Relaxed structures: P4/mbm V3B2(100) on P63mc ZnO(10-10)

2 cells of V3B2(100) on 2 of ZnO(10-10), with [001] along [1-21-3]; the film is strained by +3.4% and −4.9% in the plane and +0.5% along its normal. The learned potential PET-MAD placed the film on the substrate, for up to three pairs of terminations. DFT then relaxed up to 6 Å on each side of the interface, with the rest of the substrate held and the rest of the film rigid, and the same atoms of each slab alone.

The interface (16 B, 32 O, 24 V and 32 Zn atoms), relaxed in r2SCAN+rVV10:
104
Lattice="3.232 5.2019 0 -3.232 5.2019 0 0 0 46.08" pbc="T T F"
O -1.619 3.217 6.869
O 1.613 3.217 6.869
Zn -1.623 5.027 7.192
Zn 1.609 5.027 7.192
Zn -0.003 2.608 7.67
Zn -0.003 7.809 7.67
O -0.007 0.644 7.797
O -0.007 5.846 7.797
O -0.001 3.235 9.627
O -0.001 8.436 9.627
Zn -0.002 5.194 9.7
Zn -0.002 10.396 9.7
Zn -1.617 2.624 10.544
Zn 1.615 2.625 10.544
O -1.617 5.846 10.576
O 1.615 5.846 10.576
O -1.616 3.228 12.43
O 1.616 3.228 12.43
Zn -1.616 5.204 12.43
Zn 1.616 5.204 12.43
O 0 0.627 13.363
Zn 0 2.603 13.363
O 0 5.829 13.363
Zn 0 7.805 13.363
Zn 0 0.002 15.229
O 0 3.228 15.229
Zn 0 5.204 15.229
O 0 8.43 15.229
Zn -1.616 2.603 16.162
Zn 1.616 2.603 16.162
O -1.616 5.829 16.162
O 1.616 5.829 16.162
O -1.616 3.228 18.028
O 1.616 3.228 18.028
Zn -1.616 5.204 18.028
Zn 1.616 5.204 18.028
O 0 0.627 18.961
Zn 0 2.603 18.961
O 0 5.829 18.961
Zn 0 7.805 18.961
Zn 0 0.002 20.827
O 0 3.228 20.827
Zn 0 5.204 20.827
O 0 8.43 20.827
Zn -1.616 2.603 21.76
Zn 1.616 2.603 21.76
O -1.616 5.829 21.76
O 1.616 5.829 21.76
O 1.552 3.245 23.617
Zn -1.642 5.155 23.583
Zn 1.671 5.216 23.627
O -1.591 3.186 23.665
Zn -0.049 7.736 24.414
O -0.015 5.773 24.489
O 0.05 0.655 24.576
Zn 0.018 2.6 24.654
O -0.19 8.518 26.176
Zn -0.026 5.068 26.284
Zn -3.127 5.252 26.463
O -0.042 3.152 26.732
O 1.575 5.881 26.996
Zn 1.279 7.861 27.194
O -1.477 5.75 27.427
Zn -1.307 7.768 27.637
V -0.255 3.302 28.879
V 1.428 5.913 28.865
B 1.793 3.887 29.331
B 0.124 1.319 29.414
V -1.144 5.524 29.444
V 0.52 8.123 29.742
B -0.934 1.927 30.549
B 0.671 4.52 30.469
V 1.33 2.423 30.869
V 2.96 5.017 30.855
V 0.501 6.347 31.647
V -1.112 3.752 31.655
B -1.677 5.797 32.012
B -0.07 8.401 32.031
V -0.339 1.61 32.692
V 1.262 4.207 32.677
B -0.622 5.214 33.292
B 1 7.81 33.293
V -2.826 4.679 33.673
V -1.209 7.287 33.669
V -0.402 3.379 34.523
V 1.214 5.98 34.523
B 0.188 1.311 34.899
B 1.804 3.912 34.899
V -1.154 5.511 35.508
V 0.462 8.112 35.508
B -0.88 1.902 36.183
B 0.736 4.503 36.183
V 1.319 2.449 36.536
V 2.936 5.05 36.536
V -1.099 3.735 37.34
V 0.517 6.336 37.34
B -1.743 5.832 37.707
B -0.127 8.433 37.707
V -0.35 1.662 38.517
V 1.266 4.263 38.517
B -0.678 5.204 38.897
B 0.938 7.805 38.897
V -2.697 4.634 39.248
V -1.081 7.234 39.248

The strained slab of P4/mbm V3B2(100) alone (16 B and 24 V atoms), relaxed in r2SCAN+rVV10:
40
Lattice="3.232 5.2019 0 -3.232 5.2019 0 0 0 24" pbc="T T F"
V -0.3 3.333 6.843
V 1.316 5.934 6.843
B 0.098 1.311 7.194
B 1.714 3.912 7.194
V -1.161 5.544 7.584
V 0.455 8.145 7.584
B -0.956 1.919 8.403
B 0.66 4.52 8.403
V 1.333 2.414 8.739
V 2.949 5.015 8.739
V -1.112 3.738 9.563
V 0.504 6.339 9.563
B -1.682 5.792 9.912
B -0.066 8.393 9.912
V -0.35 1.599 10.573
V 1.266 4.2 10.573
B -0.623 5.206 11.193
B 0.993 7.807 11.193
V -2.834 4.678 11.568
V -1.218 7.279 11.568
V -0.407 3.374 12.42
V 1.209 5.975 12.42
B 0.182 1.306 12.796
B 1.799 3.907 12.796
V -1.159 5.506 13.405
V 0.457 8.107 13.405
B -0.885 1.897 14.08
B 0.731 4.498 14.08
V 1.314 2.444 14.433
V 2.93 5.045 14.433
V -1.104 3.73 15.237
V 0.512 6.331 15.237
B -1.748 5.827 15.604
B -0.132 8.428 15.604
V -0.356 1.657 16.414
V 1.26 4.258 16.414
B -0.683 5.199 16.794
B 0.933 7.8 16.794
V -2.703 4.629 17.145
V -1.087 7.229 17.145

The interface (16 B, 32 O, 24 V and 32 Zn atoms), relaxed in r2SCAN+rVV10:
104
Lattice="3.232 5.2019 0 -3.232 5.2019 0 0 0 46.08" pbc="T T F"
O -1.619 3.217 6.78
O 1.613 3.217 6.78
Zn -1.623 5.027 7.104
Zn 1.609 5.027 7.104
Zn -0.003 2.608 7.582
Zn -0.003 7.809 7.582
O -0.007 0.644 7.709
O -0.007 5.846 7.709
O -0.001 3.235 9.538
O -0.001 8.436 9.538
Zn -0.002 5.194 9.611
Zn -0.002 10.396 9.611
Zn -1.617 2.624 10.456
Zn 1.615 2.625 10.456
O -1.617 5.846 10.488
O 1.615 5.846 10.488
O -1.616 3.228 12.342
O 1.616 3.228 12.342
Zn -1.616 5.204 12.342
Zn 1.616 5.204 12.342
O 0 0.627 13.275
Zn 0 2.603 13.275
O 0 5.829 13.275
Zn 0 7.805 13.275
Zn 0 0.002 15.141
O 0 3.228 15.141
Zn 0 5.204 15.141
O 0 8.43 15.141
Zn -1.616 2.603 16.074
Zn 1.616 2.603 16.074
O -1.616 5.829 16.074
O 1.616 5.829 16.074
O -1.616 3.228 17.94
O 1.616 3.228 17.94
Zn -1.616 5.204 17.94
Zn 1.616 5.204 17.94
O 0 0.627 18.873
Zn 0 2.603 18.873
O 0 5.829 18.873
Zn 0 7.805 18.873
Zn 0 0.002 20.739
O 0 3.228 20.739
Zn 0 5.204 20.739
O 0 8.43 20.739
Zn -1.616 2.603 21.672
Zn 1.616 2.603 21.672
O -1.616 5.829 21.672
O 1.616 5.829 21.672
O 1.537 3.229 23.538
Zn -1.657 5.156 23.492
Zn 1.669 5.199 23.523
O -1.6 3.186 23.587
Zn -0.055 7.749 24.344
O -0.011 5.787 24.35
O 0.031 0.625 24.502
Zn 0.002 2.577 24.577
Zn -0.049 5.115 26.131
O -0.266 8.42 26.153
Zn -3.173 5.163 26.382
O -0.055 3.186 26.64
O 1.565 5.873 26.934
Zn 1.238 7.891 27.196
O -1.519 5.601 27.287
Zn -1.454 7.567 27.492
V -0.257 3.66 28.675
V 1.367 5.915 28.765
B 1.436 2.594 29.544
B 3.115 5.157 29.626
V -1.124 5.691 29.681
V 0.485 8.308 29.762
V -0.352 1.812 30.636
V 1.27 4.396 30.687
B -0.932 3.891 30.928
B 0.673 6.474 30.939
V -1.186 7.465 31.624
V -2.787 4.875 31.66
B 0.125 3.287 32.264
B 1.755 5.891 32.27
V -0.465 5.356 32.632
V 1.144 7.951 32.632
V 0.342 1.46 33.483
V 1.957 4.06 33.491
B -0.681 7.19 33.847
B -2.295 4.588 33.855
V -0.409 3.587 34.488
V 1.207 6.187 34.488
B 1.478 2.583 35.117
B 3.094 5.183 35.117
V -1.151 5.707 35.49
V 0.465 8.308 35.49
V -0.361 1.82 36.316
V 1.255 4.421 36.316
B -0.949 3.886 36.748
B 0.667 6.487 36.748
V -2.831 4.891 37.295
V -1.215 7.492 37.295
B 0.163 3.277 37.98
B 1.779 5.878 37.98
V -0.445 5.334 38.395
V 1.171 7.935 38.395
V 0.419 1.442 39.135
V 2.035 4.043 39.135
B -2.362 4.636 39.345
B -0.746 7.237 39.345

The strained slab of P4/mbm V3B2(100) alone (16 B and 24 V atoms), relaxed in r2SCAN+rVV10:
40
Lattice="3.232 5.2019 0 -3.232 5.2019 0 0 0 24" pbc="T T F"
V -0.372 3.451 6.735
V 1.224 6.048 6.736
B 1.482 2.569 7.417
B 3.094 5.174 7.414
V -1.168 5.719 7.689
V 0.449 8.321 7.689
V -0.373 1.807 8.508
V 1.244 4.409 8.507
B -0.957 3.875 8.868
B 0.658 6.476 8.869
V -2.82 4.868 9.541
V -1.204 7.47 9.542
B 0.117 3.279 10.17
B 1.733 5.88 10.169
V -0.474 5.346 10.537
V 1.142 7.947 10.537
V 0.33 1.451 11.379
V 1.946 4.052 11.379
B -2.306 4.581 11.751
B -0.69 7.182 11.751
V -0.42 3.578 12.389
V 1.196 6.179 12.389
B 1.468 2.574 13.018
B 3.084 5.175 13.018
V -1.161 5.698 13.392
V 0.455 8.299 13.392
V -0.371 1.812 14.217
V 1.245 4.413 14.217
B -0.959 3.878 14.65
B 0.657 6.479 14.65
V -2.841 4.883 15.197
V -1.225 7.484 15.197
B 0.153 3.269 15.882
B 1.769 5.87 15.882
V -0.455 5.326 16.297
V 1.161 7.927 16.297
V 0.408 1.433 17.037
V 2.025 4.034 17.037
B -2.373 4.628 17.247
B -0.757 7.229 17.247

The interface (16 B, 32 O, 24 V and 32 Zn atoms), relaxed in r2SCAN+rVV10:
104
Lattice="3.232 5.2019 0 -3.232 5.2019 0 0 0 46.08" pbc="T T F"
O -1.619 3.217 6.742
O 1.613 3.217 6.742
Zn -1.623 5.027 7.066
Zn 1.609 5.027 7.066
Zn -0.003 2.608 7.544
Zn -0.003 7.809 7.544
O -0.007 0.644 7.67
O -0.007 5.846 7.67
O -0.001 3.235 9.5
O -0.001 8.436 9.5
Zn -0.002 5.194 9.573
Zn -0.002 10.396 9.573
Zn -1.617 2.624 10.418
Zn 1.615 2.625 10.418
O -1.617 5.846 10.449
O 1.615 5.846 10.449
O -1.616 3.228 12.303
O 1.616 3.228 12.303
Zn -1.616 5.204 12.303
Zn 1.616 5.204 12.303
O 0 0.627 13.236
Zn 0 2.603 13.236
O 0 5.829 13.236
Zn 0 7.805 13.236
Zn 0 0.002 15.102
O 0 3.228 15.102
Zn 0 5.204 15.102
O 0 8.43 15.102
Zn -1.616 2.603 16.035
Zn 1.616 2.603 16.035
O -1.616 5.829 16.035
O 1.616 5.829 16.035
O -1.616 3.228 17.901
O 1.616 3.228 17.901
Zn -1.616 5.204 17.901
Zn 1.616 5.204 17.901
O 0 0.627 18.834
Zn 0 2.603 18.834
O 0 5.829 18.834
Zn 0 7.805 18.834
Zn 0 0.002 20.7
O 0 3.228 20.7
Zn 0 5.204 20.7
O 0 8.43 20.7
Zn -1.616 2.603 21.633
Zn 1.616 2.603 21.633
O -1.616 5.829 21.633
O 1.616 5.829 21.633
O 1.62 3.237 23.505
O -1.653 3.266 23.46
Zn -1.589 5.23 23.496
Zn 1.642 5.206 23.492
Zn -0.042 2.561 24.3
O 0.031 5.915 24.391
O 0.028 0.6 24.502
Zn 0.018 7.886 24.477
O -0.21 3.358 26.052
Zn 0.069 5.291 26.206
Zn -3.191 5.221 26.388
O -0.04 8.467 26.382
Zn 1.375 2.868 27.019
O 1.645 5.99 27.238
O -1.504 5.998 27.253
Zn -1.506 2.879 27.536
B -1.142 5.942 28.64
B 0.544 3.45 28.86
V 1.189 5.455 29.004
V -0.52 8.145 29.183
V 0.245 1.561 29.934
V -1.361 4.073 29.919
B 2.89 4.695 30.303
B 1.28 7.239 30.303
V -0.611 6.268 30.798
V 1.038 3.659 30.944
B -0.861 2.652 31.529
B -2.465 5.265 31.52
V 1.773 5.799 31.924
V 0.162 8.39 31.927
V -0.656 4.489 32.735
V 0.958 1.888 32.752
B 1.564 3.961 33.135
B -0.067 6.556 33.098
V -1.398 2.366 33.754
V -3.009 4.968 33.754
B 0.489 3.368 34.39
B -1.127 5.969 34.39
V 1.084 5.442 34.756
V -0.532 8.043 34.756
V 0.278 1.536 35.593
V -1.338 4.136 35.593
B 1.307 7.269 35.976
B -0.309 9.87 35.976
V 1.022 3.658 36.596
V -0.594 6.258 36.596
B -0.843 2.677 37.276
B -2.459 5.278 37.276
V 1.812 5.811 37.634
V 0.196 8.412 37.634
V 0.989 1.913 38.426
V -0.627 4.514 38.426
B 1.557 3.965 38.711
B -0.059 6.566 38.711
V 1.764 7.427 39.394
V 0.148 10.028 39.394

The strained slab of P4/mbm V3B2(100) alone (16 B and 24 V atoms), relaxed in r2SCAN+rVV10:
40
Lattice="3.232 5.2019 0 -3.232 5.2019 0 0 0 24" pbc="T T F"
B 0.561 3.453 6.726
B -1.055 6.054 6.726
V 1.014 5.474 6.97
V -0.602 8.075 6.97
V 0.278 1.569 7.694
V -1.338 4.169 7.694
B 2.895 4.71 8.103
B 1.279 7.311 8.103
V 1.043 3.722 8.792
V -0.573 6.323 8.792
B -0.849 2.711 9.335
B -2.465 5.312 9.335
V 1.799 5.851 9.768
V 0.182 8.452 9.768
V 0.961 1.934 10.592
V -0.655 4.535 10.592
B 1.576 4.012 10.981
B -0.04 6.613 10.981
V -1.381 2.42 11.604
V -2.997 5.02 11.604
B 0.501 3.418 12.244
B -1.115 6.019 12.244
V 1.096 5.492 12.61
V -0.52 8.093 12.61
V 0.291 1.586 13.447
V -1.325 4.187 13.447
B 1.319 7.32 13.83
B -0.297 9.921 13.83
V 1.034 3.708 14.449
V -0.582 6.309 14.449
B -0.83 2.728 15.13
B -2.446 5.329 15.13
V 1.825 5.862 15.488
V 0.208 8.463 15.488
V 1.002 1.964 16.28
V -0.614 4.565 16.28
B 1.57 4.016 16.565
B -0.047 6.617 16.565
V 1.776 7.478 17.248
V 0.16 10.079 17.248
